Relaxed structures from a DFT study of these cases:
- Sb in place of one Al atom in the top plane of the Al-terminated Al3Ta(110) surface
- Sb in place of one Al atom 1.1 Å below the Al-terminated Al3Ta(110) surface
- Sb in place of one Al atom 4.0 Å below the Al-terminated Al3Ta(110) surface
- Sb in place of one Al atom 5.3 Å below the Al-terminated Al3Ta(110) surface

They can include metastable forms, forms that only their symmetry keeps from distorting, and reference structures, such as a clean host or a free molecule. Many lattices were held, and may come from another functional. Learned potentials proposed many of the starting structures, and made any amorphous part.

A slab (41 Al, 1 Sb and 12 Ta atoms), relaxed in rev-vdW-DF2 with the first 18 atoms held:
54
Lattice="8.5481 0 0 -4.2741 8.1571 0 0 0 24.4" pbc="T T F"
Al 2.137 1.359 5.5
Al 6.411 1.359 5.5
Al -2.137 4.079 5.5
Al 2.137 4.079 5.5
Al -2.137 6.798 5.5
Al 2.137 6.798 5.5
Ta 0 0 6.859
Al 4.274 0 6.859
Al 0 2.719 6.859
Ta 4.274 2.719 6.859
Ta 0 5.438 6.859
Al 4.274 5.438 6.859
Al 2.137 1.359 8.219
Al 6.411 1.359 8.219
Al -2.137 4.079 8.219
Al 2.137 4.079 8.219
Al -2.137 6.798 8.219
Al 2.137 6.798 8.219
Al 0.001 0 9.587
Ta 4.274 0 9.61
Ta 0.002 2.718 9.604
Al 4.279 2.721 9.589
Al -0.004 5.436 9.589
Ta 4.272 5.439 9.604
Al 2.137 1.358 10.945
Al 6.415 1.364 10.939
Al 2.137 4.079 10.938
Al -2.141 6.793 10.938
Al 2.138 6.799 10.945
Al -2.137 4.079 10.961
Ta 0 0 12.304
Al 4.275 0 12.311
Al 0.013 2.718 12.315
Ta 4.278 2.722 12.314
Ta -0.004 5.436 12.314
Al 4.263 5.439 12.315
Al 2.137 1.353 13.649
Al 6.414 1.367 13.626
Al 2.137 4.079 13.638
Al -2.139 6.79 13.626
Al 2.137 6.804 13.649
Al -2.137 4.078 13.706
Ta 4.274 0 15.007
Ta 0.005 2.699 15
Ta 4.269 5.459 15
Al 0 0 15.224
Al 4.253 2.72 15.208
Al 0.021 5.437 15.207
Al 6.398 1.295 16.248
Al -2.124 6.862 16.248
Al 2.117 1.394 16.295
Al 2.137 4.078 16.289
Al 2.157 6.763 16.295
Sb -2.137 4.079 16.764

A slab (41 Al, 1 Sb and 12 Ta atoms), relaxed in rev-vdW-DF2 with the first 18 atoms held:
54
Lattice="8.5481 0 0 -4.2741 8.1571 0 0 0 24.4" pbc="T T F"
Al 2.137 1.359 5.5
Al 6.411 1.359 5.5
Al -2.137 4.079 5.5
Al 2.137 4.079 5.5
Al -2.137 6.798 5.5
Al 2.137 6.798 5.5
Ta 0 0 6.859
Al 4.274 0 6.859
Al 0 2.719 6.859
Ta 4.274 2.719 6.859
Ta 0 5.438 6.859
Al 4.274 5.438 6.859
Al 2.137 1.359 8.219
Al 6.411 1.359 8.219
Al -2.137 4.079 8.219
Al 2.137 4.079 8.219
Al -2.137 6.798 8.219
Al 2.137 6.798 8.219
Al 0 0 9.579
Ta 4.274 0 9.602
Ta 0 2.723 9.614
Al 4.275 2.718 9.592
Al 0.001 5.439 9.592
Ta 4.274 5.435 9.615
Al 2.136 1.361 10.936
Al 6.411 1.361 10.936
Al -2.138 6.797 10.936
Al 2.137 6.797 10.936
Al -2.137 4.079 10.956
Al 2.137 4.079 10.956
Ta 0 0 12.25
Al 4.275 0 12.309
Al 0 2.703 12.349
Ta 4.274 2.725 12.316
Ta 0 5.432 12.316
Al 4.274 5.455 12.349
Al 2.095 1.343 13.635
Al 6.452 1.343 13.635
Al -2.179 6.815 13.635
Al 2.178 6.815 13.635
Al -2.137 4.079 13.668
Al 2.137 4.079 13.668
Ta 4.274 0 14.992
Ta 0 2.654 15.095
Ta 4.274 5.504 15.095
Al 4.274 2.786 15.172
Al 0 5.373 15.172
Al 2.242 1.38 16.253
Al 6.305 1.38 16.254
Al -2.137 4.079 16.336
Al 2.137 4.079 16.336
Al -2.033 6.778 16.253
Al 2.032 6.778 16.254
Sb 0 0.001 17.08

A slab (41 Al, 1 Sb and 12 Ta atoms), relaxed in rev-vdW-DF2 with the first 18 atoms held:
54
Lattice="8.5481 0 0 -4.2741 8.1571 0 0 0 24.4" pbc="T T F"
Al 2.137 1.359 5.5
Al 6.411 1.359 5.5
Al -2.137 4.079 5.5
Al 2.137 4.079 5.5
Al -2.137 6.798 5.5
Al 2.137 6.798 5.5
Ta 0 0 6.859
Al 4.274 0 6.859
Al 0 2.719 6.859
Ta 4.274 2.719 6.859
Ta 0 5.438 6.859
Al 4.274 5.438 6.859
Al 2.137 1.359 8.219
Al 6.411 1.359 8.219
Al -2.137 4.079 8.219
Al 2.137 4.079 8.219
Al -2.137 6.798 8.219
Al 2.137 6.798 8.219
Al 0 0 9.597
Ta 4.274 0 9.607
Ta 0 2.717 9.612
Al 4.274 2.72 9.585
Al 0 5.437 9.585
Ta 4.274 5.44 9.612
Al 2.134 1.358 10.94
Al 6.415 1.358 10.941
Al -2.137 4.078 10.94
Al 2.137 4.078 10.94
Al -2.141 6.799 10.94
Al 2.141 6.799 10.941
Al 4.274 0 12.293
Al 0.001 2.708 12.317
Ta 4.274 2.724 12.307
Ta 0 5.432 12.307
Al 4.274 5.449 12.317
Ta 0 0 12.358
Al 2.167 1.371 13.644
Al 6.38 1.371 13.645
Al -2.137 4.078 13.648
Al 2.137 4.078 13.648
Al -2.107 6.785 13.644
Al 2.106 6.785 13.644
Ta 4.273 0 14.994
Ta 0 2.712 15.005
Ta 4.274 5.445 15.005
Al 4.273 2.755 15.165
Al -0.001 5.402 15.165
Sb 0 0 15.532
Al 2.284 1.402 16.348
Al 6.262 1.401 16.35
Al -2.138 4.078 16.31
Al 2.136 4.079 16.31
Al -1.99 6.756 16.348
Al 1.988 6.756 16.349

A slab (41 Al, 1 Sb and 12 Ta atoms), relaxed in rev-vdW-DF2 with the first 18 atoms held:
54
Lattice="8.5481 0 0 -4.2741 8.1571 0 0 0 24.4" pbc="T T F"
Al 2.137 1.359 5.5
Al 6.411 1.359 5.5
Al -2.137 4.079 5.5
Al 2.137 4.079 5.5
Al -2.137 6.798 5.5
Al 2.137 6.798 5.5
Ta 0 0 6.859
Al 4.274 0 6.859
Al 0 2.719 6.859
Ta 4.274 2.719 6.859
Ta 0 5.438 6.859
Al 4.274 5.438 6.859
Al 2.137 1.359 8.219
Al 6.411 1.359 8.219
Al -2.137 4.079 8.219
Al 2.137 4.079 8.219
Al -2.137 6.798 8.219
Al 2.137 6.798 8.219
Al 0.001 0.001 9.592
Ta 4.274 0.008 9.62
Ta 0 2.711 9.62
Al 4.275 2.718 9.592
Al 0.001 5.438 9.579
Ta 4.274 5.438 9.609
Al -2.079 4.055 10.935
Al 2.078 4.055 10.936
Al -2.079 6.82 10.935
Al 2.078 6.821 10.935
Al 2.137 1.359 10.959
Al 6.411 1.359 10.959
Ta -0.001 0.02 12.335
Al 0 2.723 12.335
Ta 4.273 2.699 12.335
Ta -0.001 5.438 12.329
Al 0 8.154 12.335
Sb 4.274 5.438 12.355
Al 2.136 1.36 13.676
Al 6.41 1.36 13.676
Al -2.072 4.058 13.713
Al 2.069 4.058 13.713
Al -2.072 6.819 13.712
Al 2.07 6.818 13.712
Ta 4.272 0.011 15.044
Ta -0.002 2.708 15.044
Ta 4.272 5.438 15.072
Al 4.272 2.724 15.305
Al -0.002 5.438 15.322
Al 4.272 8.153 15.305
Al 2.135 1.359 16.325
Al 6.409 1.36 16.325
Al -2.136 4.079 16.349
Al 2.132 4.079 16.349
Al -2.136 6.797 16.349
Al 2.132 6.797 16.349

A slab (41 Al, 1 Sb and 12 Ta atoms), relaxed in rev-vdW-DF2 with the first 18 atoms held:
54
Lattice="8.5481 0 0 -4.2741 8.1571 0 0 0 24.4" pbc="T T F"
Al 2.137 1.359 5.5
Al 6.411 1.359 5.5
Al -2.137 4.079 5.5
Al 2.137 4.079 5.5
Al -2.137 6.798 5.5
Al 2.137 6.798 5.5
Ta 0 0 6.859
Al 4.274 0 6.859
Al 0 2.719 6.859
Ta 4.274 2.719 6.859
Ta 0 5.438 6.859
Al 4.274 5.438 6.859
Al 2.137 1.359 8.219
Al 6.411 1.359 8.219
Al -2.137 4.079 8.219
Al 2.137 4.079 8.219
Al -2.137 6.798 8.219
Al 2.137 6.798 8.219
Al 0 0 9.589
Ta 4.274 0 9.636
Ta -0.004 2.727 9.641
Al 4.388 2.688 9.572
Ta 4.278 5.43 9.641
Al -0.112 5.469 9.572
Al 2.136 1.27 10.965
Al 6.41 1.369 10.975
Al -2.137 4.079 10.981
Sb 2.137 4.078 11.008
Al -2.136 6.788 10.975
Al 2.138 6.887 10.965
Ta 0 0 12.329
Ta 4.278 2.726 12.343
Ta -0.004 5.431 12.343
Al 4.275 0 12.353
Al -0.122 2.687 12.389
Al 4.397 5.471 12.389
Al 6.4 1.343 13.71
Al 2.132 1.369 13.684
Al -2.137 4.079 13.724
Al -2.126 6.815 13.709
Al 2.142 6.788 13.685
Al 2.137 4.079 13.819
Ta 4.274 0 15.049
Ta -0.002 2.722 15.063
Ta 4.276 5.435 15.063
Al 0 0 15.304
Al 4.273 2.718 15.311
Al 0 5.439 15.311
Al 2.14 1.362 16.337
Al 6.411 1.358 16.346
Al -2.138 6.799 16.345
Al 2.133 6.794 16.337
Al -2.137 4.078 16.355
Al 2.137 4.078 16.423
